Relaxed structures: P63/mmc V2GaC(0001) on P6222 NbSi2(10-11)

15 cells of V2GaC(0001) on 3 of NbSi2(10-11), with [2-750] along [1-10-1]; the film is strained by +2.7% and −1.4% in the plane and −0.5% along its normal. The learned potential PET-MAD placed the film on the substrate, for up to three pairs of terminations. DFT then relaxed up to 6 Å on each side of the interface, with the rest of the substrate held and the rest of the film rigid, and the same atoms of each slab alone.

The interface (30 C, 30 Ga, 36 Nb, 72 Si and 60 V atoms), relaxed in r2SCAN+rVV10:
228
Lattice="-7.1768 -7.7722 0 7.1768 -7.7722 0 0 0 40.32" pbc="T T F"
Si 0.012 -13.28 7.454
Si -2.38 -5.508 7.454
Si 2.405 -5.508 7.454
Si -3.515 -10.294 7.981
Si 1.269 -10.294 7.981
Nb -3.609 -7.737 8.022
Nb 1.176 -7.737 8.022
Nb 5.96 -7.737 8.022
Si -1.123 -2.522 7.981
Nb -2.38 -12.574 8.524
Nb 2.405 -12.574 8.524
Nb 0.013 -4.802 8.524
Si -6.013 -7.031 8.93
Si -1.228 -7.031 8.93
Si 3.556 -7.031 8.93
Nb -1.178 -9.582 9.107
Nb 3.607 -9.582 9.107
Nb 1.214 -1.81 9.107
Si 0.012 -11.861 9.499
Si -2.38 -4.088 9.499
Si 2.404 -4.088 9.499
Si -1.128 -14.07 10.224
Si -3.52 -6.298 10.224
Si 1.265 -6.298 10.224
Si -3.53 -8.858 10.275
Si 1.255 -8.858 10.275
Si 6.039 -8.858 10.275
Si -2.379 -11.058 10.86
Si 2.405 -11.058 10.86
Si 0.013 -3.286 10.86
Nb 1.201 -13.283 11.388
Si -6.039 -8.122 11.353
Si -1.254 -8.122 11.353
Si 3.53 -8.122 11.353
Nb -1.191 -5.51 11.388
Nb 3.593 -5.51 11.388
Nb -4.789 -10.335 11.99
Nb -0.005 -10.335 11.99
Nb 4.78 -10.335 11.99
Si -1.248 -12.546 12.589
Nb -3.591 -7.374 12.578
Nb 1.194 -7.374 12.578
Nb 5.979 -7.374 12.578
Si -3.64 -4.774 12.589
Si 1.145 -4.774 12.589
Si -2.392 -9.634 13.077
Si 2.392 -9.634 13.077
Si 0 -1.862 13.077
Si 1.253 -11.839 13.689
Si -5.924 -6.623 13.745
Si -1.14 -6.623 13.745
Si 3.645 -6.623 13.745
Si -1.14 -4.067 13.689
Si 3.645 -4.067 13.689
Si -4.785 -8.828 14.357
Si 0 -8.828 14.357
Si 4.785 -8.828 14.357
Si -1.253 -13.694 14.858
Nb -1.196 -11.086 14.885
Nb 3.588 -11.086 14.885
Si -3.645 -5.922 14.858
Si 1.14 -5.922 14.858
Nb 1.196 -3.313 14.885
Nb -2.388 -8.115 15.486
Nb 2.394 -8.128 15.487
Nb 0.002 -0.362 15.477
Si -3.632 -10.352 16.033
Nb 1.202 -12.935 16.054
Si 1.148 -10.339 16.054
Nb -1.201 -5.174 16.076
Nb 3.573 -5.192 16.061
Si -1.25 -2.569 16.061
Si -4.8 -7.382 16.59
Si -0.01 -7.401 16.591
Si 4.787 -7.434 16.57
Si -1.13 -12.191 17.226
Si -1.124 -9.621 17.197
Si 3.653 -9.635 17.237
Si 1.292 -1.834 17.211
Si -3.539 -4.429 17.29
Si 1.236 -4.421 17.285
Si 0.053 -14.372 17.91
Si 2.4 -6.601 17.933
Si -2.325 -6.581 17.98
Nb -3.54 -8.844 18.242
Si -3.633 -11.479 18.301
Si 1.108 -11.496 18.341
Nb 1.209 -8.87 18.303
Nb 6.04 -8.881 18.317
Si -1.232 -3.739 18.354
Nb 4.807 -5.929 18.874
Nb -4.792 -5.879 19.081
Nb 0.062 -5.87 19.198
Nb -1.283 -10.682 19.542
Nb 3.55 -10.746 19.623
Si 3.67 -8.188 19.617
Nb 1.248 -2.918 19.562
Si -6.038 -8.108 19.799
Si -1.063 -8.126 19.966
Si -0.099 -12.927 20.125
Si 2.631 -5.144 20.179
Si -2.328 -5.155 20.264
Si -3.642 -10.029 20.438
Si 1.094 -10.23 20.508
Si -3.581 -7.654 20.466
Si 1.446 -7.731 20.522
Si 6.036 -7.493 20.493
Si -1.173 -2.473 20.537
V -0.94 -6.357 22.148
V 0.526 -14.137 22.198
V -0.804 -11.483 22.187
V 3.336 -8.897 22.243
V 4.799 -6.314 22.233
V 0.433 -3.705 22.188
V 3.325 -3.737 22.243
V 1.991 -11.488 22.317
V -5.213 -8.916 22.255
V -2.335 -8.876 22.267
V 1.853 -6.274 22.325
V -3.776 -6.235 22.321
V -2.389 -3.666 22.312
V 0.461 -8.883 22.415
V -0.948 -1.086 22.476
C -2.339 -12.341 23.25
C 0.535 -12.369 23.347
C -5.212 -7.184 23.349
C 3.354 -7.154 23.32
C -0.952 -4.585 23.328
C -3.803 -9.761 23.381
C -0.94 -9.809 23.396
C 1.952 -9.75 23.42
C 4.772 -9.727 23.437
C -2.367 -7.153 23.366
C 0.465 -7.148 23.439
C 6.239 -7.108 23.427
C -3.786 -4.556 23.43
C 1.885 -4.547 23.36
C 0.511 -2.008 23.382
V -0.934 -13.192 24.43
V -2.37 -10.675 24.416
V 3.379 -5.418 24.421
V 1.932 -2.866 24.448
V 1.931 -13.238 24.459
V 0.502 -10.642 24.491
V 3.374 -10.616 24.505
V -6.649 -8.014 24.477
V -3.794 -8.046 24.468
V -0.963 -8.034 24.489
V 1.954 -8.007 24.493
V 4.771 -7.988 24.497
V -2.343 -5.449 24.465
V 0.467 -5.425 24.458
V -0.932 -2.862 24.494
Ga 0.491 -14.09 26.55
Ga -0.945 -11.511 26.547
Ga -2.376 -8.952 26.548
Ga -5.238 -8.919 26.546
Ga -3.803 -6.337 26.549
Ga 1.946 -6.303 26.542
Ga 4.805 -6.292 26.544
Ga 3.373 -3.746 26.539
Ga -0.936 -1.137 26.549
Ga 1.934 -11.534 26.559
Ga 0.502 -8.916 26.553
Ga 3.368 -8.903 26.566
Ga -0.933 -6.33 26.557
Ga -2.364 -3.747 26.564
Ga 0.506 -3.736 26.554
V -0.935 -13.21 28.627
V 1.936 -13.21 28.627
V -2.37 -10.619 28.627
V 0.501 -10.619 28.627
V 3.371 -10.619 28.627
V -6.676 -8.028 28.627
V -3.805 -8.028 28.627
V -0.935 -8.028 28.627
V 1.936 -8.028 28.627
V 4.807 -8.028 28.627
V -2.37 -5.438 28.627
V 0.501 -5.438 28.627
V 3.371 -5.438 28.627
V -0.935 -2.847 28.627
V 1.936 -2.847 28.627
C -2.371 -12.34 29.72
C 0.5 -12.34 29.72
C -3.806 -9.749 29.72
C -0.935 -9.749 29.72
C 1.935 -9.749 29.72
C 4.806 -9.749 29.72
C -5.242 -7.158 29.72
C -2.371 -7.158 29.72
C 0.5 -7.158 29.72
C 3.371 -7.158 29.72
C 6.241 -7.158 29.72
C -3.806 -4.568 29.72
C -0.936 -4.568 29.72
C 1.935 -4.568 29.72
C 0.5 -1.977 29.72
V 0.502 -14.061 30.812
V -0.934 -11.471 30.812
V 1.937 -11.471 30.812
V -5.24 -8.88 30.812
V -2.369 -8.88 30.812
V 0.502 -8.88 30.812
V 3.372 -8.88 30.812
V -3.804 -6.289 30.812
V -0.934 -6.289 30.812
V 1.937 -6.289 30.812
V 4.808 -6.289 30.812
V -2.369 -3.699 30.812
V 0.502 -3.699 30.812
V 3.372 -3.699 30.812
V -0.934 -1.108 30.812
Ga -0.932 -13.191 32.887
Ga 1.939 -13.191 32.887
Ga -2.368 -10.6 32.887
Ga 0.503 -10.6 32.887
Ga 3.374 -10.6 32.887
Ga -6.674 -8.009 32.887
Ga -3.803 -8.009 32.887
Ga -0.932 -8.009 32.887
Ga 1.939 -8.009 32.887
Ga 4.809 -8.009 32.887
Ga -2.368 -5.418 32.887
Ga 0.503 -5.418 32.887
Ga 3.374 -5.418 32.887
Ga -0.932 -2.828 32.887
Ga 1.939 -2.828 32.887

The strained slab of P63/mmc V2GaC(0001) alone (30 C, 30 Ga and 60 V atoms), relaxed in r2SCAN+rVV10:
120
Lattice="-7.1768 -7.7722 0 7.1768 -7.7722 0 0 0 24" pbc="T T F"
V 0.511 -14.052 6.73
V -0.925 -11.461 6.73
V 1.946 -11.461 6.73
V -5.231 -8.87 6.73
V -2.36 -8.87 6.73
V 0.511 -8.87 6.73
V 3.381 -8.87 6.73
V -3.796 -6.279 6.73
V -0.925 -6.279 6.73
V 1.946 -6.279 6.73
V 4.817 -6.279 6.73
V -2.36 -3.689 6.73
V 0.511 -3.689 6.73
V 3.381 -3.689 6.73
V -0.925 -1.098 6.73
C -2.36 -12.335 7.747
C 0.511 -12.335 7.747
C -3.796 -9.744 7.747
C -0.925 -9.744 7.747
C 1.946 -9.744 7.747
C 4.817 -9.744 7.747
C -5.231 -7.153 7.747
C -2.36 -7.153 7.747
C 0.511 -7.153 7.747
C 3.381 -7.153 7.747
C 6.252 -7.153 7.747
C -3.796 -4.563 7.747
C -0.925 -4.563 7.747
C 1.946 -4.563 7.747
C 0.511 -1.972 7.747
V -0.925 -13.204 8.871
V 1.946 -13.203 8.871
V -2.36 -10.613 8.871
V 0.511 -10.613 8.871
V 3.382 -10.613 8.871
V -6.666 -8.022 8.871
V -3.795 -8.022 8.871
V -0.925 -8.022 8.871
V 1.946 -8.022 8.871
V 4.817 -8.022 8.871
V -2.36 -5.431 8.871
V 0.511 -5.431 8.871
V 3.382 -5.431 8.871
V -0.925 -2.841 8.871
V 1.946 -2.841 8.871
Ga 0.511 -14.091 10.957
Ga -0.924 -11.5 10.957
Ga 1.946 -11.5 10.957
Ga -5.23 -8.909 10.957
Ga -2.36 -8.909 10.957
Ga 0.511 -8.909 10.957
Ga 3.382 -8.909 10.957
Ga -3.795 -6.319 10.957
Ga -0.924 -6.319 10.957
Ga 1.946 -6.319 10.957
Ga 4.817 -6.319 10.957
Ga -2.36 -3.728 10.957
Ga 0.511 -3.728 10.957
Ga 3.382 -3.728 10.957
Ga -0.924 -1.137 10.957
V -0.924 -13.2 13.023
V 1.947 -13.2 13.023
V -2.359 -10.609 13.023
V 0.512 -10.609 13.023
V 3.382 -10.609 13.023
V -6.665 -8.018 13.023
V -3.794 -8.018 13.023
V -0.924 -8.018 13.023
V 1.947 -8.018 13.023
V 4.818 -8.018 13.023
V -2.359 -5.428 13.023
V 0.512 -5.428 13.023
V 3.382 -5.428 13.023
V -0.924 -2.837 13.023
V 1.947 -2.837 13.023
C -2.36 -12.33 14.116
C 0.511 -12.33 14.116
C -3.795 -9.739 14.116
C -0.925 -9.739 14.116
C 1.946 -9.739 14.116
C 4.817 -9.739 14.116
C -5.231 -7.149 14.116
C -2.36 -7.149 14.116
C 0.511 -7.149 14.116
C 3.382 -7.149 14.116
C 6.252 -7.149 14.116
C -3.795 -4.558 14.116
C -0.925 -4.558 14.116
C 1.946 -4.558 14.116
C 0.511 -1.967 14.116
V 0.513 -14.052 15.208
V -0.923 -11.461 15.208
V 1.948 -11.461 15.208
V -5.229 -8.87 15.208
V -2.358 -8.87 15.208
V 0.513 -8.87 15.208
V 3.383 -8.87 15.208
V -3.793 -6.279 15.208
V -0.923 -6.279 15.208
V 1.948 -6.279 15.208
V 4.819 -6.279 15.208
V -2.358 -3.689 15.208
V 0.513 -3.689 15.208
V 3.383 -3.689 15.208
V -0.923 -1.098 15.208
Ga -0.921 -13.181 17.282
Ga 1.949 -13.181 17.282
Ga -2.357 -10.59 17.282
Ga 0.514 -10.59 17.282
Ga 3.385 -10.59 17.282
Ga -6.663 -8 17.282
Ga -3.792 -8 17.282
Ga -0.921 -8 17.282
Ga 1.95 -8 17.282
Ga 4.82 -8 17.282
Ga -2.357 -5.409 17.282
Ga 0.514 -5.409 17.282
Ga 3.385 -5.409 17.282
Ga -0.921 -2.818 17.282
Ga 1.95 -2.818 17.282

The interface (30 C, 30 Ga, 36 Nb, 72 Si and 60 V atoms), relaxed in r2SCAN+rVV10:
228
Lattice="-7.1768 -7.7722 0 7.1768 -7.7722 0 0 0 40.32" pbc="T T F"
Si -5.947 -7.399 7.364
Si -1.162 -7.399 7.364
Si 3.622 -7.399 7.364
Si 0.001 -13.117 7.76
Si -2.391 -5.344 7.76
Si 2.394 -5.344 7.76
Si -3.501 -10.288 8.357
Si 1.284 -10.288 8.357
Nb -3.586 -7.723 8.364
Nb 1.199 -7.723 8.364
Nb 5.983 -7.723 8.364
Si -1.109 -2.516 8.357
Nb -2.379 -12.586 8.861
Nb 2.405 -12.586 8.861
Nb 0.013 -4.814 8.861
Nb -1.168 -9.535 9.476
Nb 3.617 -9.535 9.476
Nb 1.224 -1.763 9.476
Si -6.034 -6.967 9.673
Si -1.249 -6.967 9.673
Si 3.535 -6.967 9.673
Si 0.01 -11.823 9.922
Si -2.382 -4.051 9.922
Si 2.402 -4.051 9.922
Si -1.141 -14.044 10.603
Si -3.533 -6.272 10.603
Si 1.252 -6.272 10.603
Si -3.523 -8.845 10.656
Si 1.261 -8.845 10.656
Si 6.046 -8.845 10.656
Si -2.373 -11.041 11.229
Si 2.412 -11.041 11.229
Si 0.019 -3.269 11.229
Nb 1.192 -13.268 11.8
Si -6.038 -8.151 11.814
Si -1.254 -8.151 11.814
Si 3.531 -8.151 11.814
Nb -1.2 -5.496 11.8
Nb 3.584 -5.496 11.8
Nb -4.784 -10.336 12.381
Nb 0 -10.336 12.381
Nb 4.785 -10.336 12.381
Si -1.253 -12.541 12.984
Nb -3.588 -7.377 12.956
Nb 1.196 -7.377 12.956
Nb 5.981 -7.377 12.956
Si -3.645 -4.769 12.984
Si 1.14 -4.769 12.984
Si -2.392 -9.634 13.485
Si 2.392 -9.634 13.485
Si 0 -1.862 13.485
Si 1.253 -11.839 14.097
Si -1.14 -4.067 14.097
Si 3.645 -4.067 14.097
Si -5.924 -6.623 14.153
Si -1.14 -6.623 14.153
Si 3.645 -6.623 14.153
Si -4.785 -8.828 14.764
Si 0 -8.828 14.764
Si 4.785 -8.828 14.764
Si -1.253 -13.694 15.266
Nb -1.196 -11.086 15.293
Nb 3.588 -11.086 15.293
Si -3.645 -5.922 15.266
Si 1.14 -5.922 15.266
Nb 1.196 -3.313 15.293
Nb -2.381 -8.123 15.895
Nb 2.392 -8.118 15.888
Nb 0.015 -0.343 15.897
Si -3.635 -10.303 16.399
Nb 3.559 -5.208 16.45
Nb 1.189 -12.974 16.458
Si 1.153 -10.301 16.465
Nb -1.217 -5.192 16.458
Si -1.25 -2.53 16.474
Si -4.756 -7.445 17.037
Si 4.796 -7.415 17.019
Si 0.009 -7.438 17.055
Si -1.121 -9.616 17.628
Si 3.661 -9.576 17.593
Si 1.215 -4.466 17.648
Si 1.252 -1.838 17.626
Si -1.149 -12.247 17.678
Si -3.532 -4.417 17.652
Si -2.399 -6.669 18.341
Si 2.379 -6.669 18.314
Si 0.06 -14.41 18.362
Si -3.656 -11.505 18.46
Si 1.103 -11.53 18.548
Si -1.246 -3.717 18.632
Nb -3.543 -8.943 18.808
Nb 5.962 -8.826 18.807
Nb 1.193 -8.908 18.92
Nb -0.079 -5.897 19.432
Nb -4.736 -5.882 19.48
Nb 4.771 -5.878 19.553
Nb -1.215 -10.759 19.934
Nb 3.643 -10.62 19.871
Nb 1.212 -2.996 19.928
Si -1.296 -8.143 20.177
Si -5.69 -8.188 20.265
Si 3.523 -8.082 20.299
Si -2.38 -5.093 20.383
Si 0.023 -13.21 20.543
Si 2.189 -5.683 20.537
Si -3.61 -11.334 20.674
Si 1.301 -10.911 20.722
Si -1.112 -2.577 20.749
V -3.804 -9.38 22.245
V -2.277 -6.722 22.245
V 3.312 -11.939 22.317
V 0.598 -6.771 22.295
V -5.326 -6.721 22.285
V -0.959 -14.463 22.432
V -0.815 -9.356 22.373
V 2.034 -9.3 22.37
V 4.795 -9.28 22.427
V 3.448 -6.682 22.411
V -0.866 -4.218 22.387
V 0.504 -1.548 22.364
V -2.276 -11.954 22.473
V 2.007 -4.138 22.475
V 0.452 -11.904 22.596
C -3.787 -7.606 23.276
C -2.331 -10.167 23.432
C -0.869 -7.601 23.408
C -2.363 -5.035 23.424
C 1.942 -12.813 23.487
C 3.396 -10.23 23.47
C -6.673 -7.595 23.464
C 1.991 -7.581 23.461
C 4.836 -7.594 23.538
C 0.563 -5.063 23.467
C -0.918 -2.444 23.504
C 1.979 -2.398 23.46
C -0.924 -12.828 23.638
C 0.56 -10.151 23.566
C 3.422 -4.994 23.561
V -5.185 -8.46 24.507
V -2.358 -8.441 24.476
V -3.774 -5.936 24.487
V -0.912 -5.918 24.515
V -2.347 -3.336 24.544
V 0.554 -13.703 24.624
V 1.986 -11.062 24.604
V -3.756 -11.008 24.596
V -0.922 -11.027 24.636
V 3.391 -8.483 24.574
V 6.284 -8.494 24.574
V 0.542 -8.44 24.572
V 1.964 -5.894 24.602
V 0.531 -3.298 24.555
V 4.814 -5.903 24.657
Ga 4.835 -9.388 26.649
Ga -3.763 -9.32 26.637
Ga -0.925 -9.313 26.644
Ga -5.174 -6.796 26.647
Ga -2.342 -6.776 26.625
Ga -3.764 -4.223 26.642
Ga -0.901 -4.193 26.638
Ga 0.557 -1.593 26.642
Ga 0.531 -11.953 26.669
Ga -2.349 -11.931 26.677
Ga 1.961 -9.363 26.662
Ga 0.51 -6.758 26.654
Ga 3.377 -6.802 26.68
Ga 6.279 -6.8 26.676
Ga 1.974 -4.165 26.653
V 0.533 -13.655 28.728
V -3.773 -11.065 28.728
V -0.903 -11.065 28.728
V 1.968 -11.065 28.728
V -5.209 -8.474 28.728
V -2.338 -8.474 28.728
V 0.533 -8.474 28.728
V 3.403 -8.474 28.728
V 6.274 -8.474 28.728
V -3.773 -5.883 28.728
V -0.903 -5.883 28.728
V 1.968 -5.883 28.728
V 4.839 -5.883 28.728
V -2.338 -3.292 28.728
V 0.533 -3.292 28.728
C -0.904 -12.786 29.821
C 1.967 -12.786 29.821
C -2.339 -10.195 29.821
C 0.532 -10.195 29.821
C 3.402 -10.195 29.821
C -6.645 -7.604 29.821
C -3.774 -7.604 29.821
C -0.904 -7.604 29.821
C 1.967 -7.604 29.821
C 4.838 -7.604 29.821
C -2.339 -5.013 29.821
C 0.532 -5.013 29.821
C 3.402 -5.013 29.821
C -0.904 -2.423 29.821
C 1.967 -2.423 29.821
V -0.902 -14.507 30.913
V -2.337 -11.916 30.913
V 0.534 -11.916 30.913
V -3.772 -9.326 30.913
V -0.902 -9.326 30.913
V 1.969 -9.326 30.913
V 4.84 -9.326 30.913
V -5.208 -6.735 30.913
V -2.337 -6.735 30.913
V 0.534 -6.735 30.913
V 3.404 -6.735 30.913
V -3.772 -4.144 30.913
V -0.902 -4.144 30.913
V 1.969 -4.144 30.913
V 0.534 -1.554 30.913
Ga 0.535 -13.636 32.988
Ga -3.771 -11.046 32.988
Ga -0.9 -11.046 32.988
Ga 1.971 -11.046 32.988
Ga -5.206 -8.455 32.988
Ga -2.336 -8.455 32.988
Ga 0.535 -8.455 32.988
Ga 3.406 -8.455 32.988
Ga 6.277 -8.455 32.988
Ga -3.771 -5.864 32.988
Ga -0.9 -5.864 32.988
Ga 1.971 -5.864 32.988
Ga 4.841 -5.864 32.988
Ga -2.336 -3.273 32.988
Ga 0.535 -3.273 32.988

The interface (30 C, 30 Ga, 36 Nb, 72 Si and 60 V atoms), relaxed in r2SCAN+rVV10:
228
Lattice="-7.1768 -7.7722 0 7.1768 -7.7722 0 0 0 40.32" pbc="T T F"
Si -1.923 -10.37 7.382
Si 2.862 -10.37 7.382
Si 0.47 -2.597 7.382
Si -5.941 -8.088 7.497
Si -1.157 -8.088 7.497
Si 3.628 -8.088 7.497
Si 0.146 -13.418 8.047
Si -2.247 -5.646 8.047
Si 2.538 -5.646 8.047
Nb -3.556 -7.783 8.615
Nb 1.229 -7.783 8.615
Nb 6.013 -7.783 8.615
Si -3.694 -10.316 8.827
Si 1.091 -10.316 8.827
Si -1.301 -2.544 8.827
Nb -2.355 -12.518 9.121
Nb 2.43 -12.518 9.121
Nb 0.038 -4.746 9.121
Si -5.968 -6.978 9.816
Si -1.184 -6.978 9.816
Si 3.601 -6.978 9.816
Nb -1.178 -9.56 9.857
Nb 3.606 -9.56 9.857
Nb 1.214 -1.788 9.857
Si -0.002 -11.895 10.249
Si -2.394 -4.122 10.249
Si 2.391 -4.122 10.249
Si -1.134 -14.059 10.878
Si -3.526 -6.287 10.878
Si 1.258 -6.287 10.878
Si -3.513 -8.823 10.982
Si 1.271 -8.823 10.982
Si 6.056 -8.823 10.982
Si -2.398 -11.052 11.561
Si 2.387 -11.052 11.561
Si -0.006 -3.28 11.561
Nb 1.2 -13.279 12.099
Si -6.039 -8.125 12.104
Si -1.255 -8.125 12.104
Si 3.53 -8.125 12.104
Nb -1.192 -5.507 12.099
Nb 3.593 -5.507 12.099
Nb -4.785 -10.336 12.68
Nb 0 -10.336 12.68
Nb 4.785 -10.336 12.68
Si -1.253 -12.541 13.292
Nb -3.588 -7.377 13.264
Nb 1.196 -7.377 13.264
Nb 5.981 -7.377 13.264
Si -3.645 -4.769 13.292
Si 1.14 -4.769 13.292
Si -2.392 -9.634 13.793
Si 2.392 -9.634 13.793
Si 0 -1.862 13.793
Si 1.253 -11.839 14.405
Si -1.14 -4.067 14.405
Si 3.645 -4.067 14.405
Si -5.924 -6.623 14.46
Si -1.14 -6.623 14.46
Si 3.645 -6.623 14.46
Si -4.785 -8.828 15.072
Si 0 -8.828 15.072
Si 4.785 -8.828 15.072
Si -1.26 -13.702 15.579
Nb -1.202 -11.093 15.591
Nb 3.599 -11.092 15.592
Si -3.65 -5.931 15.58
Si 1.135 -5.917 15.577
Nb 1.189 -3.301 15.593
Nb -2.393 -8.136 16.181
Nb 2.383 -8.13 16.159
Nb 0 -0.359 16.177
Nb 1.191 -12.967 16.76
Si 1.144 -10.361 16.805
Si -3.649 -10.319 16.824
Nb -1.201 -5.169 16.776
Nb 3.592 -5.172 16.789
Si -1.256 -2.539 16.836
Si -4.766 -7.444 17.328
Si 0.008 -7.434 17.281
Si 4.789 -7.446 17.332
Si -1.11 -12.206 17.949
Si -1.114 -9.62 17.888
Si 3.631 -9.611 17.875
Si 1.266 -4.404 17.924
Si 1.266 -1.823 17.908
Si -3.524 -4.443 17.961
Si -0.024 -14.468 18.534
Si 2.347 -6.66 18.549
Si -2.344 -6.699 18.57
Nb 1.21 -8.907 19.035
Si -3.604 -11.393 19.127
Si 1.144 -11.498 19.166
Nb -3.579 -8.86 19.223
Si -1.289 -3.653 19.152
Nb 5.926 -8.863 19.268
Nb -4.798 -5.961 19.694
Nb 4.718 -5.898 19.672
Nb 0.029 -5.837 19.713
Nb 3.483 -10.721 20.138
Nb -1.176 -10.761 20.174
Nb 1.115 -2.95 20.156
Si -1.025 -8.154 20.329
Si 3.429 -8.12 20.307
Si -6.017 -8.159 20.407
Si -2.518 -5.312 20.541
Si 2.382 -5.145 20.52
Si -0.05 -13.208 20.581
V 1.191 -9.384 22.227
V 2.658 -11.965 22.343
V -3.129 -11.915 22.304
V -0.331 -6.738 22.334
V 2.694 -6.712 22.342
V 5.543 -6.739 22.289
V -1.589 -4.092 22.335
V -0.184 -1.493 22.337
V -4.598 -9.29 22.359
V -1.733 -9.293 22.383
V 4.131 -9.317 22.364
V -3.149 -6.763 22.4
V -5.983 -6.656 22.412
V 1.18 -4.179 22.439
V -0.262 -11.853 22.511
C 1.186 -7.62 23.308
C -1.697 -12.787 23.444
C -3.154 -10.191 23.427
C 2.644 -10.18 23.386
C 4.102 -7.588 23.444
C -1.639 -2.392 23.436
C 1.201 -12.745 23.525
C -0.246 -10.127 23.472
C -4.567 -7.6 23.487
C -1.699 -7.586 23.498
C 6.947 -7.573 23.464
C -3.096 -5.002 23.454
C -0.26 -5.046 23.477
C 2.658 -5.018 23.493
C 1.195 -2.403 23.473
V -1.705 -11.036 24.549
V 4.073 -11.04 24.518
V -0.215 -8.454 24.527
V 2.615 -8.463 24.491
V 5.518 -8.455 24.544
V 1.194 -5.92 24.53
V 4.075 -5.887 24.543
V -0.258 -13.638 24.583
V 1.225 -11.004 24.559
V -5.988 -8.46 24.58
V -3.126 -8.476 24.568
V -4.548 -5.862 24.578
V -1.687 -5.866 24.569
V -0.247 -3.277 24.551
V 2.637 -3.284 24.55
Ga -3.111 -11.942 26.634
Ga -0.239 -11.913 26.629
Ga 2.639 -11.914 26.63
Ga -4.547 -9.361 26.643
Ga -1.664 -9.344 26.631
Ga 1.205 -9.321 26.628
Ga 4.052 -9.339 26.613
Ga -5.985 -6.753 26.644
Ga -3.113 -6.765 26.642
Ga -0.237 -6.759 26.628
Ga 2.634 -6.775 26.619
Ga 5.495 -6.765 26.639
Ga -1.681 -4.152 26.634
Ga 1.195 -4.189 26.628
Ga -0.248 -1.583 26.638
V -0.24 -13.637 28.708
V -1.676 -11.046 28.708
V 1.195 -11.046 28.708
V 4.066 -11.046 28.708
V -5.982 -8.456 28.708
V -3.111 -8.456 28.708
V -0.24 -8.456 28.708
V 2.63 -8.456 28.708
V 5.501 -8.456 28.708
V -4.546 -5.865 28.708
V -1.676 -5.865 28.708
V 1.195 -5.865 28.708
V 4.066 -5.865 28.708
V -0.24 -3.274 28.708
V 2.63 -3.274 28.708
C -1.677 -12.767 29.801
C 1.194 -12.767 29.801
C -3.112 -10.176 29.801
C -0.241 -10.176 29.801
C 2.629 -10.176 29.801
C -4.547 -7.586 29.801
C -1.677 -7.586 29.801
C 1.194 -7.586 29.801
C 4.065 -7.586 29.801
C 6.936 -7.586 29.801
C -3.112 -4.995 29.801
C -0.241 -4.995 29.801
C 2.63 -4.995 29.801
C -1.677 -2.404 29.801
C 1.194 -2.404 29.801
V -3.11 -11.898 30.893
V -0.239 -11.898 30.893
V 2.631 -11.898 30.893
V -4.546 -9.307 30.893
V -1.675 -9.307 30.893
V 1.196 -9.307 30.893
V 4.067 -9.307 30.893
V -5.981 -6.717 30.893
V -3.11 -6.717 30.893
V -0.24 -6.717 30.893
V 2.631 -6.717 30.893
V 5.502 -6.717 30.893
V -1.675 -4.126 30.893
V 1.196 -4.126 30.893
V -0.24 -1.535 30.893
Ga -0.238 -13.618 32.968
Ga -1.673 -11.027 32.968
Ga 1.198 -11.027 32.968
Ga 4.068 -11.027 32.968
Ga -5.979 -8.437 32.968
Ga -3.109 -8.437 32.968
Ga -0.238 -8.437 32.968
Ga 2.633 -8.437 32.968
Ga 5.504 -8.437 32.968
Ga -4.544 -5.846 32.968
Ga -1.673 -5.846 32.968
Ga 1.197 -5.846 32.968
Ga 4.068 -5.846 32.968
Ga -0.238 -3.255 32.968
Ga 2.633 -3.255 32.968
